Hexagonal ZrCr3Mo3P4 from first principles

This crystal was derived from ZrCr6P4 (P-6m2; itself a constructed crystal) by replacing 50% of the Cr by Mo in an ordered pattern.

GPAW relaxed the cell in PBEsol, with GPAW's PBE PAW data sets, plane waves to 550 eV, Gaussian smearing of 0.1 eV. A copy was also relaxed with the machine-learned potential SevenNet-l3i5 and r2SCAN (VASP).

Computing times, on virtual CPUs of a shared Intel Xeon server
Method | k-points | One run
PBEsol (GPAW) | 5×5×9 | 1.8 min on 8 CPUs
r2SCAN (VASP) | 5×5×9 | not given
v2-sregTM (VASP) | 5×5×9 | not given
SevenNet-l3i5 | n/a | under 1 s on 1 CPU
PBEsol+DMFT (w2dynamics) | 10×6×6 | not given
One run is the wall time to compute the 11-atom cell from scratch, at fixed geometry with those k-points, plus any analysis of its bands, orbitals and charges, which differs between methods. DMFT's k-points and times are for primitive cells, which can have fewer atoms, and one run covers its bands and all the iterations of its loop.

The formation energy's elemental references include orthorhombic P. The density of states is a broadened average over interpolated bands, and can be 20% or more from the value at the Fermi level itself. The spins were started parallel, and another order may lie lower.

The crystal is hexagonal (P-6m2). Its primitive cell in fractional coordinates:
a, b, c = 7.345, 7.345, 3.189 Å; α, β, γ = 90°, 90°, 120°
P 0.3333 0.6667 0
P 0.8136 0.1864 0.5
P 0.3727 0.1864 0.5
P 0.8136 0.6273 0.5
Cr 0.5441 0.4559 0
Cr 0.9118 0.4559 0
Cr 0.5441 0.0882 0
Mo 0.1968 0.8032 0.5
Mo 0.6063 0.8032 0.5
Mo 0.1968 0.3937 0.5
Zr 0 0 0

Formation energy (eV/atom): PBEsol gives −0.605, SevenNet-l3i5 gives −0.632
Spin moment per atom (μB): PBEsol gives 0.12, r2SCAN gives 0.75
Volume per atom (Å³): PBEsol gives 13.55, SevenNet-l3i5 gives 14.15
Bulk modulus (GPa): SevenNet-l3i5 gives 208
Density of states within 0.4 eV of E_F (states/eV per atom): PBEsol gives 0.90, r2SCAN gives 0.57

It has no band gap in PBEsol, and the states at the Fermi level are mainly Cr d and Mo d. The hybrid HSE06 in the program VASP has no result, as it failed a test of convergence. Dynamical mean-field theory (PBEsol+DMFT in w2dynamics; U = 4.5 eV and J = 0.7 eV on Cr d; U = 3.2 eV and J = 0.53 eV on Mo d; a static U of 2 eV on P p) describes the paramagnet at 600 K. Such results depend on U and J, and some true Mott insulators stay metals. The paramagnet is a metal whose quasiparticles are damped, so its mass enhancement is rough. It has a mass enhancement of 1.8 and unscreened d moments of up to 1.0 μB.

At 0 K, SevenNet-l3i5 finds no imaginary vibration in a supercell of 44 atoms. Its PBEsol energy of mixing from ZrCr6P4 and ZrMo6P4 in the P-6m2 structure is +61 meV/atom.